Relaxed structures: Ag(001) on CaF2(110) (fluorite structure)

The metal film is strained to fit the substrate, and the learned potential PET-MAD placed it. DFT then relaxed the substrate's upper half and the film's two nearest planes, with the rest of the film rigid.

The substrate's slab alone (15 Ca and 30 F atoms), relaxed in r2SCAN+rVV10:
45
Lattice="0 5.4162 0 -11.4894 0 0 0 0 27.789" pbc="T T F"
F -9.575 1.294 5.5
F -5.745 1.294 5.5
F -1.915 1.294 5.5
F -9.575 4.127 5.501
F -5.745 4.127 5.501
F -1.915 4.127 5.501
Ca -7.66 0.003 5.657
Ca -3.83 0.003 5.657
Ca 0 0.003 5.657
F -7.66 1.362 7.443
F -3.83 1.362 7.443
F 0 1.362 7.443
Ca -9.575 2.71 7.361
Ca -5.745 2.71 7.361
Ca -1.915 2.71 7.361
F -7.66 4.058 7.443
F -3.83 4.058 7.443
F 0 4.058 7.443
Ca -7.66 0 9.341
Ca -3.83 0 9.341
Ca 0 0 9.341
F -9.575 1.354 9.341
F -5.745 1.354 9.341
F -1.915 1.354 9.341
F -9.575 4.062 9.341
F -5.745 4.062 9.341
F -1.915 4.062 9.341
F -7.66 1.36 11.239
F -3.83 1.36 11.239
F 0 1.36 11.239
F -7.66 4.056 11.239
F -3.83 4.056 11.239
F 0 4.056 11.239
Ca -9.575 2.708 11.322
Ca -5.745 2.708 11.322
Ca -1.915 2.708 11.322
Ca -7.66 0.001 13.025
Ca -3.83 0.001 13.025
Ca 0 0.001 13.025
F -9.575 1.293 13.18
F -5.745 1.293 13.18
F -1.915 1.293 13.18
F -9.575 4.126 13.18
F -5.745 4.126 13.18
F -1.915 4.126 13.18

The strained film alone (32 Ag atoms), relaxed in r2SCAN+rVV10:
32
Lattice="0 5.4162 0 -11.4894 0 0 0 0 27.789" pbc="T T F"
Ag -10.085 0.358 15.034
Ag -7.213 0.358 15.034
Ag -4.341 0.358 15.034
Ag -1.468 0.358 15.034
Ag -10.085 3.066 15.034
Ag -7.213 3.066 15.034
Ag -4.341 3.066 15.034
Ag -1.468 3.066 15.034
Ag -8.648 1.71 17.161
Ag -5.776 1.71 17.161
Ag -2.903 1.71 17.161
Ag -0.031 1.71 17.161
Ag -8.648 4.418 17.161
Ag -5.776 4.418 17.161
Ag -2.903 4.418 17.161
Ag -0.031 4.418 17.161
Ag -10.085 0.357 19.328
Ag -7.212 0.357 19.328
Ag -4.34 0.357 19.328
Ag -1.468 0.357 19.328
Ag -10.085 3.065 19.328
Ag -7.212 3.065 19.328
Ag -4.34 3.065 19.328
Ag -1.468 3.065 19.328
Ag -8.649 1.711 21.366
Ag -5.776 1.711 21.366
Ag -2.904 1.711 21.366
Ag -0.032 1.711 21.366
Ag -8.649 4.419 21.366
Ag -5.776 4.419 21.366
Ag -2.904 4.419 21.366
Ag -0.032 4.419 21.366
